Relaxed surfaces of Te18Mg17Rb2 (Cmm2)

Miller indices refer to the conventional cell with roughly a = 9.1 Å, b = 9.1 Å, c = 29.9 Å. A slab's termination, or an adsorbate's site, needn't be the most stable one. Unless it was free, the lattice is the bulk crystal's, which may come from another functional.

A (111) slab (51 Mg, 6 Rb and 54 Te atoms), relaxed in r2SCAN+rVV10 with the first 26 atoms held:
111
Lattice="6.483 0 0 0.0095 30.7385 0 0 0 34.826" pbc="T T F"
Te 1.616 2.985 15.336
Mg 3.237 11.124 15.437
Te 1.611 19.324 15.541
Mg 3.241 27.555 15.666
Mg 6.483 27.842 15.728
Te 4.856 6.165 16.026
Mg 6.478 14.241 16.11
Te 4.826 22.434 16.254
Te 1.614 9.283 16.698
Mg 3.237 17.37 16.785
Te 1.561 25.579 16.84
Mg 6.474 4.212 17.262
Te 4.856 12.401 17.372
Mg 6.478 20.478 17.456
Te 4.807 28.718 17.629
Mg 3.232 7.32 17.933
Te 1.617 15.521 18.04
Mg 3.237 23.673 18.145
Rb 1.601 0.764 18.168
Te 4.848 2.3 18.511
Mg 6.474 10.438 18.605
Te 4.862 18.638 18.724
Mg 6.478 26.871 18.835
Te 1.608 5.482 19.193
Mg 3.232 13.558 19.279
Te 1.647 21.764 19.357
Te 4.788 17.562 8.244
Te 2.064 0.183 8.296
Rb 4.038 3.737 8.432
Te 0.883 5.524 8.72
Mg 5.541 26.629 9.009
Te 4.363 8.674 9.062
Te 1.478 20.675 9.072
Mg 0.021 29.509 9.214
Mg 0.562 8.142 9.28
Mg 3.468 28.95 9.528
Mg 3.956 11.26 9.82
Mg 5.936 16.016 9.99
Mg 3 18.504 9.956
Te 5.051 23.966 10.032
Te 1.342 10.64 10.384
Te 1.675 26.894 10.434
Mg 3.35 21.877 10.485
Te 4.807 13.638 10.968
Mg 0.118 21.829 11.107
Mg 0.01 5.364 11.264
Te 5.051 30.164 11.511
Mg 3.156 8.722 11.59
Te 1.544 16.807 11.672
Rb 1.519 1.7 11.803
Mg 3.314 25.165 11.83
Te 4.59 3.677 12.057
Te 4.75 20.011 12.236
Mg 6.453 11.888 12.421
Mg 0.251 28.232 12.431
Te 1.585 6.904 12.924
Mg 3.197 14.917 12.896
Te 1.775 23.124 13.026
Te 4.804 9.944 13.5
Mg 6.487 18.092 13.579
Te 5.014 26.294 13.805
Mg 3.197 4.873 14.153
Te 1.649 13.074 14.241
Mg 3.298 21.14 14.322
Te 1.73 29.46 14.447
Mg 6.43 8.061 14.833
Te 4.848 16.194 14.803
Mg 6.487 24.196 14.933
Rb 4.859 1.283 14.969
Te 4.836 8.588 19.84
Mg 0.069 16.783 19.955
Te 4.857 24.901 20.071
Mg 3.373 3.643 20.395
Te 1.631 11.723 20.541
Mg 3.211 19.798 20.687
Te 1.57 28.069 20.739
Te 4.933 14.836 21.038
Mg 0.007 6.691 21.061
Mg 6.462 22.875 21.327
Rb 5.064 30.591 21.324
Te 1.841 1.767 21.81
Mg 3.31 9.846 21.768
Te 1.602 17.917 21.952
Mg 3.087 26.076 22.015
Mg 6.424 26.409 22.2
Mg 0.167 13.177 22.417
Te 4.845 4.947 22.499
Te 4.62 21.235 22.567
Te 1.534 8.044 22.935
Mg 3.529 16.041 23.044
Te 1.356 24.244 23.291
Te 5.085 11.187 23.56
Mg 0.17 3.03 23.721
Mg 6.257 19.349 23.746
Mg 3.389 2.764 23.964
Te 4.608 27.241 23.995
Mg 3.075 6.219 24.367
Te 1.709 14.346 24.461
Te 5.194 0.94 24.779
Rb 1.918 29.995 24.792
Mg 5.47 24.726 24.943
Mg 6.476 9.172 24.95
Te 4.864 17.293 25.031
Mg 3.038 12.033 25.108
Mg 1.176 17.11 25.239
Mg 3.484 21.388 25.255
Te 1.762 4.217 25.634
Te 1.388 19.773 25.91
Te 4.251 8.006 26.322
Te 2.233 9.913 26.693
Te 4.535 23.218 26.83

A (112) slab (34 Mg, 4 Rb and 36 Te atoms), relaxed in r2SCAN+rVV10 with the first 29 atoms held:
74
Lattice="6.483 0 0 0.0189 32.7253 0 0 0 27.7037" pbc="T T F"
Te 1.676 27.192 11.711
Mg 3.256 14.943 11.757
Mg 0.009 7.81 12.209
Te 4.875 20.035 12.193
Mg 0.024 32.303 12.187
Rb 1.62 4.251 12.43
Te 1.633 12.893 12.637
Mg 3.26 25.015 12.573
Mg 0.014 17.872 13.021
Te 4.866 5.692 13.064
Te 4.941 30.093 13.061
Te 1.63 22.969 13.447
Mg 3.251 10.728 13.468
Mg 0.019 27.862 13.801
Te 4.875 15.822 13.902
Te 1.676 0.381 14.242
Te 1.627 8.681 14.349
Mg 3.256 20.81 14.289
Mg 0.009 13.657 14.732
Te 4.845 25.881 14.748
Mg 3.246 6.528 15.187
Te 1.636 18.753 15.162
Mg 3.26 31.019 15.164
Mg 0.019 31.289 15.28
Rb 4.872 2.96 15.421
Mg 0.014 23.73 15.549
Te 4.869 11.609 15.614
Te 1.58 28.854 15.932
Mg 3.251 16.587 15.997
Te 4.71 18.84 8.027
Te 2.087 2.88 8.425
Te 1.601 11.476 8.362
Te 5.012 28.596 8.722
Mg 2.169 18.858 9.028
Te 1.494 21.481 9.018
Mg 0.246 1.217 9.271
Rb 4.725 5.531 9.27
Mg 5.57 16.626 9.426
Te 4.538 14.174 9.508
Mg 4.197 21.176 9.567
Mg 2.541 9.492 9.834
Mg 3.167 0.901 9.868
Mg 5.983 26.498 9.981
Te 1.486 31.462 9.968
Te 1.501 6.989 10.09
Mg 6.38 12.204 10.304
Te 4.838 24.016 10.495
Mg 3.188 29.242 10.499
Te 1.471 16.996 10.896
Mg 0.197 22.061 11.347
Te 5.147 1.834 11.439
Te 4.873 9.994 11.387
Mg 6.486 9.572 16.424
Te 4.683 21.733 16.582
Mg 3.018 26.555 16.854
Te 1.797 5.03 16.979
Te 1.551 14.602 17.077
Mg 6.336 19.606 17.202
Te 4.901 7.525 17.369
Mg 2.826 12.057 17.375
Te 4.825 31.718 17.362
Te 1.661 24.306 17.716
Mg 5.787 29.2 17.654
Mg 3.193 19.743 17.793
Mg 2.246 7.686 17.897
Te 4.679 17.431 18.149
Mg 5.812 5.089 18.224
Mg 5.777 25.373 18.239
Mg 0.89 16.89 18.534
Rb 1.874 1.615 18.706
Te 1.422 10.187 18.733
Te 5.111 2.771 19.129
Te 4.392 27.451 19.145
Te 1.254 19.444 19.585

A (112) slab (51 Mg, 6 Rb and 54 Te atoms), relaxed in r2SCAN+rVV10 with the first 28 atoms held:
111
Lattice="6.483 0 0 0.0189 32.7253 0 0 0 33.6561" pbc="T T F"
Mg 0.009 13.657 14.732
Te 4.845 25.881 14.748
Mg 3.246 6.528 15.187
Te 1.636 18.753 15.162
Mg 3.26 31.019 15.164
Mg 0.019 31.289 15.28
Rb 4.872 2.96 15.421
Mg 0.014 23.73 15.549
Te 4.869 11.609 15.614
Te 1.58 28.854 15.932
Te 1.626 4.41 16.035
Mg 3.251 16.587 15.997
Mg 6.488 9.444 16.445
Te 4.881 21.679 16.437
Mg 3.256 26.731 16.844
Te 1.627 14.539 16.877
Te 4.865 7.396 17.327
Mg 6.492 19.508 17.257
Te 4.826 31.78 17.315
Mg 3.246 12.375 17.71
Te 1.666 24.624 17.663
Te 4.866 17.466 18.145
Mg 6.497 29.735 18.14
Mg 6.483 5.241 18.162
Rb 1.611 1.682 18.382
Mg 3.251 22.446 18.525
Te 1.624 10.325 18.589
Mg 6.488 15.303 18.973
Te 4.731 18.805 8.035
Te 1.591 11.568 8.344
Te 2.318 2.771 8.374
Te 5.128 28.564 8.735
Mg 2.23 18.846 9.14
Te 1.605 21.484 9.146
Mg 0.445 1.176 9.278
Rb 4.558 5.664 9.319
Te 4.473 14.141 9.436
Mg 5.567 16.586 9.421
Mg 4.345 21.147 9.573
Mg 3.398 0.805 9.83
Mg 2.454 9.544 9.85
Mg 6.121 26.454 9.934
Te 1.697 31.374 9.911
Te 1.322 7.103 10.038
Mg 6.303 12.204 10.292
Te 5.001 23.98 10.463
Mg 3.29 29.125 10.524
Te 1.426 16.943 10.92
Te 4.777 10.036 11.359
Te 5.352 1.676 11.454
Mg 0.36 22.107 11.494
Mg 3.166 14.801 11.708
Te 1.743 27.088 11.737
Rb 1.588 4.223 12.225
Te 4.966 20.118 12.208
Mg 0.337 32.162 12.16
Mg 6.326 7.84 12.253
Mg 3.383 24.943 12.472
Te 1.487 12.821 12.625
Mg 6.437 17.912 13.037
Te 4.792 5.694 13.083
Te 4.99 30.149 13.104
Mg 3.192 10.772 13.478
Te 1.805 23.003 13.641
Mg 0.021 27.879 13.737
Te 4.816 15.789 13.883
Mg 3.318 20.785 14.271
Te 1.729 0.427 14.409
Te 1.604 8.674 14.378
Te 4.848 27.539 19.073
Te 5.022 3.032 19.151
Mg 3.269 8.234 19.355
Te 1.598 20.362 19.383
Mg 6.356 25.214 19.699
Te 4.9 13.247 19.77
Mg 3.287 18.312 20.217
Te 1.532 30.51 20.305
Te 1.622 6.274 20.436
Mg 0.087 11.257 20.675
Te 4.697 23.264 20.849
Mg 3.617 4.314 20.985
Mg 3.054 28.331 21.138
Te 1.649 16.172 21.196
Rb 4.565 32.562 21.151
Mg 6.313 28.717 21.376
Te 4.779 9.317 21.514
Mg 0.018 21.119 21.49
Mg 3.291 13.879 21.827
Te 1.27 26.214 21.97
Mg 6.414 7.335 22.444
Te 4.639 19.179 22.536
Te 2.043 2.661 22.631
Te 1.527 12.077 23.024
Mg 2.799 23.976 22.961
Mg 6.3 17.075 23.18
Te 4.523 29.065 23.34
Mg 5.892 2.585 23.394
Te 4.974 5.198 23.368
Mg 2.189 5.351 23.425
Mg 2.828 9.602 23.38
Mg 3.147 17.115 23.659
Te 1.486 21.7 23.746
Mg 5.514 26.57 23.716
Te 4.679 14.819 24.002
Mg 5.424 22.556 24.129
Mg 0.903 14.408 24.426
Te 5.469 0.255 24.538
Te 1.477 7.731 24.714
Te 4.256 24.757 25.208
Te 1.26 16.912 25.535
Rb 2.249 0.604 25.685

A (311) slab (68 Mg, 8 Rb and 72 Te atoms), relaxed in r2SCAN+rVV10 with the first 55 atoms held:
148
Lattice="14.5049 0 0 -5.7994 30.1865 0 0 0 27.3994" pbc="T T F"
Te 7.983 23.073 11.624
Te 10.927 7.058 11.729
Mg 5.806 15.128 11.664
Te 0.729 19.898 11.931
Mg -1.447 11.942 11.971
Te 3.604 3.88 12.098
Te 7.983 16.722 12.237
Mg 2.906 24.783 12.188
Mg 5.806 8.776 12.276
Te 10.953 0.656 12.355
Te 0.725 13.547 12.542
Mg 10.158 21.619 12.493
Mg 13.058 5.523 12.59
Rb -2.174 28.019 12.615
Te 7.985 10.37 12.841
Mg 2.906 18.444 12.8
Te 5.086 26.451 12.756
Mg 5.806 2.267 12.904
Te 0.685 7.194 13.142
Mg 10.158 15.267 13.106
Te -2.17 23.212 13.069
Te 8.008 4.005 13.387
Mg 2.906 12.1 13.411
Te 5.083 20.038 13.374
Mg 7.259 24.918 13.631
Mg 10.158 8.915 13.718
Te -2.17 16.862 13.681
Te 0.659 0.79 13.751
Mg 0.006 21.758 13.935
Mg 2.906 5.829 14.016
Te 5.087 13.686 13.988
Rb 2.186 28.156 14.036
Mg 7.259 18.58 14.242
Te -5.074 26.59 14.196
Mg 10.158 2.406 14.346
Te 12.332 10.511 14.302
Mg 2.906 2.114 14.374
Mg 0.006 15.406 14.548
Te 2.183 23.351 14.508
Te 5.127 7.336 14.613
Te 9.434 20.177 14.815
Mg 7.259 12.22 14.855
Te 12.309 4.159 14.982
Te 2.183 17.001 15.121
Mg -2.893 25.061 15.072
Te 5.153 0.934 15.24
Mg 0.006 9.055 15.161
Te 9.43 13.825 15.427
Mg 4.359 21.897 15.378
Mg 7.259 5.801 15.474
Rb 6.532 28.297 15.499
Te -0.713 26.729 15.641
Te 2.186 10.648 15.725
Mg -2.893 18.722 15.684
Mg 0.006 2.545 15.788
Rb -0.135 25.974 7.515
Te 11.743 0.551 7.668
Te 1.947 13.352 8.182
Mg 8.414 29.906 8.248
Te -0.049 22.482 8.428
Te 9.532 10.14 8.534
Te 7.947 27.228 8.607
Te 2.266 6.548 8.685
Mg 1.146 4.05 8.812
Te 6.705 19.451 8.774
Te 1.932 1.368 8.888
Te -3.163 24.724 9.025
Te 9.088 3.439 9.143
Mg -2.613 22.066 9.081
Te -0.655 16.324 9.221
Mg 5.975 16.878 9.177
Mg 6.3 2.793 9.31
Mg -0.663 13.528 9.395
Te 6.528 13.777 9.366
Rb 4.38 27.673 9.43
Mg 4.038 12.372 9.524
Mg 4.455 5.188 9.615
Te -0.471 10.392 9.835
Mg 11.553 1.992 9.893
Mg 11.688 9.134 9.863
Mg 8.884 25.144 10.016
Mg 1.833 21.551 10.058
Te 3.967 23.134 10.068
Mg 1.64 15.211 10.185
Te 6.551 6.987 10.293
Mg 8.819 12.155 10.324
Mg 8.678 18.703 10.399
Te 13.521 3.873 10.511
Te -3.391 19.832 10.499
Mg 8.612 8.686 10.556
Mg 1.504 8.449 10.7
Mg -0.902 24.249 10.699
Te 3.778 16.77 10.771
Te 6.269 0.478 10.864
Te 11.068 13.599 10.951
Mg 5.804 21.337 10.957
Te 0.872 26.306 10.993
Mg 8.675 5.338 11.06
Mg 8.679 1.684 11.297
Te 3.657 10.278 11.339
Mg -1.294 18.014 11.277
Mg 1.143 2.217 11.442
Rb 7.752 28.57 11.807
Te 9.515 7.382 15.949
Te 6.591 23.472 15.95
Mg 4.297 15.429 16.172
Te -0.67 20.311 16.239
Te 2.29 4.354 16.362
Mg 11.488 12.136 16.486
Te 9.405 1.073 16.642
Mg 4.514 9.058 16.561
Te 6.479 17.237 16.645
Mg 1.391 25.068 16.551
Mg 4.871 3.217 16.71
Te -0.947 14.021 16.78
Mg 8.804 21.922 16.771
Mg 8.961 16.062 16.989
Mg 11.791 5.954 17.087
Te 6.592 10.817 17.126
Te 3.515 26.817 17.076
Mg 1.457 12.915 17.195
Mg 1.596 18.864 17.279
Te -0.729 7.843 17.532
Te -3.729 23.773 17.483
Mg 9.023 9.538 17.623
Rb -4.436 27.57 17.72
Te 14.108 0.747 17.761
Te 3.568 20.755 17.763
Mg -1.273 22.531 17.785
Mg 11.771 2.024 17.855
Mg 8.867 3.438 17.915
Mg 1.767 6.992 17.898
Mg 5.519 25.239 17.87
Te 6.541 4.855 17.97
Te 10.869 17.564 18.111
Mg 6.011 19.707 18.097
Mg -1.203 16.357 18.317
Mg 4.181 11.29 18.501
Te 3.547 13.946 18.515
Te 10.897 10.94 18.803
Te 0.63 23.962 18.968
Rb 0.718 27.625 19.037
Te 3.702 8.526 19.106
Te 11.068 4.339 19.203
Te 8.173 20.893 19.246
Mg 8.358 23.655 19.201
Te 1.029 17.268 19.412
Te 7.32 26.027 19.693
